Relaxed surfaces of HfTiCu (P4/nmm)

Miller indices refer to the conventional cell with roughly a = 3.1 Å, c = 10.7 Å. A slab's termination, or an adsorbate's site, needn't be the most stable one. Unless it was free, the lattice is the bulk crystal's, which may come from another functional.

A (110) slab (8 Cu, 8 Hf and 8 Ti atoms), relaxed in r2SCAN:
24
Lattice="4.3387 0 0 0 10.7259 0 0 0 21.5081" pbc="T T F"
Hf 2.169 1.16 7.439
Hf 0 9.565 7.439
Cu 0 2.975 7.674
Ti 2.169 4.443 7.729
Ti 0 6.282 7.729
Cu 2.169 7.751 7.674
Hf 0 1.028 9.573
Cu 2.169 2.775 9.617
Cu 0 7.951 9.617
Hf 2.169 9.697 9.573
Ti 0 4.443 9.733
Ti 2.169 6.283 9.733
Ti 2.169 4.443 11.775
Ti 0 6.283 11.775
Hf 2.169 1.028 11.935
Cu 0 2.775 11.891
Cu 2.169 7.951 11.891
Hf 0 9.697 11.935
Cu 2.169 2.975 13.834
Ti 0 4.443 13.779
Ti 2.169 6.282 13.779
Cu 0 7.751 13.834
Hf 0 1.16 14.069
Hf 2.169 9.565 14.069

A (110) slab with N added as an adsorbate (16 Cu, 16 Hf, 1 N and 16 Ti atoms), relaxed in r2SCAN with the first 24 atoms held:
49
Lattice="8.6774 0 0 0 10.7259 0 0 0 21.5081" pbc="T T F"
Hf 2.169 1.16 6.189
Hf 6.508 1.16 6.189
Hf 0 9.565 6.189
Hf 4.339 9.565 6.189
Cu 0 2.975 6.424
Cu 4.339 2.975 6.424
Cu 2.169 7.751 6.424
Cu 6.508 7.751 6.424
Ti 2.169 4.443 6.479
Ti 6.508 4.443 6.479
Ti 0 6.282 6.479
Ti 4.339 6.282 6.479
Hf 0 1.028 8.323
Hf 4.339 1.028 8.323
Hf 2.169 9.697 8.323
Hf 6.508 9.697 8.323
Cu 2.169 2.775 8.367
Cu 6.508 2.775 8.367
Cu 0 7.951 8.367
Cu 4.339 7.951 8.367
Ti 0 4.443 8.483
Ti 4.339 4.443 8.483
Ti 2.169 6.283 8.483
Ti 6.508 6.283 8.483
Ti 2.17 4.445 10.528
Ti 6.508 4.443 10.514
Ti 0.007 6.287 10.524
Ti 4.332 6.287 10.525
Cu 0.02 2.747 10.649
Cu 4.319 2.747 10.649
Cu 6.508 7.952 10.601
Hf 2.169 1.032 10.661
Hf 6.508 1.028 10.689
Cu 2.17 7.9 10.653
Hf 4.351 9.683 10.669
Hf 8.665 9.683 10.669
Ti 4.399 4.434 12.504
Ti 8.618 4.435 12.504
Ti 2.169 6.266 12.546
Ti 6.508 6.322 12.501
Cu 2.17 3.012 12.606
Cu 6.508 2.962 12.606
Cu 0.026 7.768 12.593
Cu 4.313 7.768 12.593
Hf 2.17 9.615 12.818
Hf 6.508 9.561 12.819
Hf 0.056 1.173 12.86
Hf 4.284 1.173 12.86
N 2.17 0.977 13.167

A (110) slab with N added as an adsorbate (16 Cu, 16 Hf, 1 N and 16 Ti atoms), relaxed in r2SCAN with the first 24 atoms held:
49
Lattice="8.6774 0 0 0 10.7259 0 0 0 21.5081" pbc="T T F"
Hf 2.169 1.16 6.189
Hf 6.508 1.16 6.189
Hf 0 9.565 6.189
Hf 4.339 9.565 6.189
Cu 0 2.975 6.424
Cu 4.339 2.975 6.424
Cu 2.169 7.751 6.424
Cu 6.508 7.751 6.424
Ti 2.169 4.443 6.479
Ti 6.508 4.443 6.479
Ti 0 6.282 6.479
Ti 4.339 6.282 6.479
Hf 0 1.028 8.323
Hf 4.339 1.028 8.323
Hf 2.169 9.697 8.323
Hf 6.508 9.697 8.323
Cu 2.169 2.775 8.367
Cu 6.508 2.775 8.367
Cu 0 7.951 8.367
Cu 4.339 7.951 8.367
Ti 0 4.443 8.483
Ti 4.339 4.443 8.483
Ti 2.169 6.283 8.483
Ti 6.508 6.283 8.483
Cu 0 2.678 10.543
Ti 2.198 4.429 10.524
Ti 6.479 4.429 10.524
Ti 0 6.271 10.584
Ti 4.339 6.283 10.551
Hf 0 9.713 10.638
Hf 4.339 9.695 10.635
Hf 2.18 1.028 10.66
Hf 6.498 1.028 10.66
Cu 4.339 2.786 10.692
Cu 2.17 7.93 10.664
Cu 6.507 7.93 10.664
Ti 0 4.25 12.497
Cu 2.216 2.932 12.583
Cu 6.461 2.932 12.583
Ti 4.339 4.476 12.574
Ti 2.011 6.259 12.577
Ti 6.667 6.259 12.577
Cu 4.339 7.712 12.586
Cu 0 8.065 12.641
Hf 0 1.118 12.808
Hf 4.339 1.131 12.805
Hf 2.253 9.578 12.778
Hf 6.425 9.578 12.778
N 0 6.133 12.881
